Relaxed structures: V14MoIr

One point defect at a time was put into V14MoIr: V vacancy (site 2 of 5); V vacancy (site 3 of 5). The perfect cell has 32 atoms. Its lattice was held, and the atoms relaxed.

A neutral V vacancy (site 2 of 5) in V14MoIr (P4/mmm), 32-atom cell, relaxed in r2SCAN:
{"group": "I4/mmm", "cell": {"a": 8.453, "c": 11.968}, "sites": [["Ir", "4e", 0, 0, 0.2489], ["Mo", "4d", 0, 0.5, 0.25], ["V", "2a", 0, 0, 0], ["V", "4c", 0, 0.5, 0], ["V", "8f", 0.25, 0.25, 0.25], ["V", "8h", 0.2438, 0.2438, 0], ["V", "16n", 0, 0.242, 0.3801], ["V", "16n", 0, 0.2536, 0.1256]]}

A neutral V vacancy (site 2 of 5) in V14MoIr (P4/mmm), 32-atom cell, relaxed in PBEsol:
{"group": "I4/mmm", "cell": {"a": 8.39, "c": 11.885}, "sites": [["Ir", "4e", 0, 0, 0.2484], ["Mo", "4d", 0, 0.5, 0.25], ["V", "2a", 0, 0, 0], ["V", "4c", 0, 0.5, 0], ["V", "8f", 0.25, 0.25, 0.25], ["V", "8h", 0.2444, 0.2444, 0], ["V", "16n", 0, 0.2428, 0.38], ["V", "16n", 0, 0.2537, 0.1249]]}

A neutral V vacancy (site 3 of 5) in V14MoIr (P4/mmm), 32-atom cell, relaxed in r2SCAN:
{"group": "Fmmm", "cell": {"a": 11.954, "b": 11.954, "c": 11.968}, "sites": [["Ir", "8g", 0.2481, 0, 0], ["Mo", "8h", 0, 0.2494, 0], ["V", "4a", 0, 0, 0], ["V", "8c", 0, 0.25, 0.25], ["V", "8d", 0.25, 0, 0.25], ["V", "8e", 0.25, 0.25, 0], ["V", "8f", 0.25, 0.25, 0.25], ["V", "8i", 0, 0, 0.2439], ["V", "32p", 0.1226, 0.1206, 0.3771], ["V", "32p", 0.1258, 0.1279, 0.1274]]}

A neutral V vacancy (site 3 of 5) in V14MoIr (P4/mmm), 32-atom cell, relaxed in PBEsol:
{"group": "Fmmm", "cell": {"a": 11.866, "b": 11.866, "c": 11.885}, "sites": [["Ir", "8g", 0.2477, 0, 0], ["Mo", "8h", 0, 0.2495, 0], ["V", "4a", 0, 0, 0], ["V", "8c", 0, 0.25, 0.25], ["V", "8d", 0.25, 0, 0.25], ["V", "8e", 0.25, 0.25, 0], ["V", "8f", 0.25, 0.25, 0.25], ["V", "8i", 0, 0, 0.2446], ["V", "32p", 0.1226, 0.1209, 0.3767], ["V", "32p", 0.1256, 0.1279, 0.1278]]}
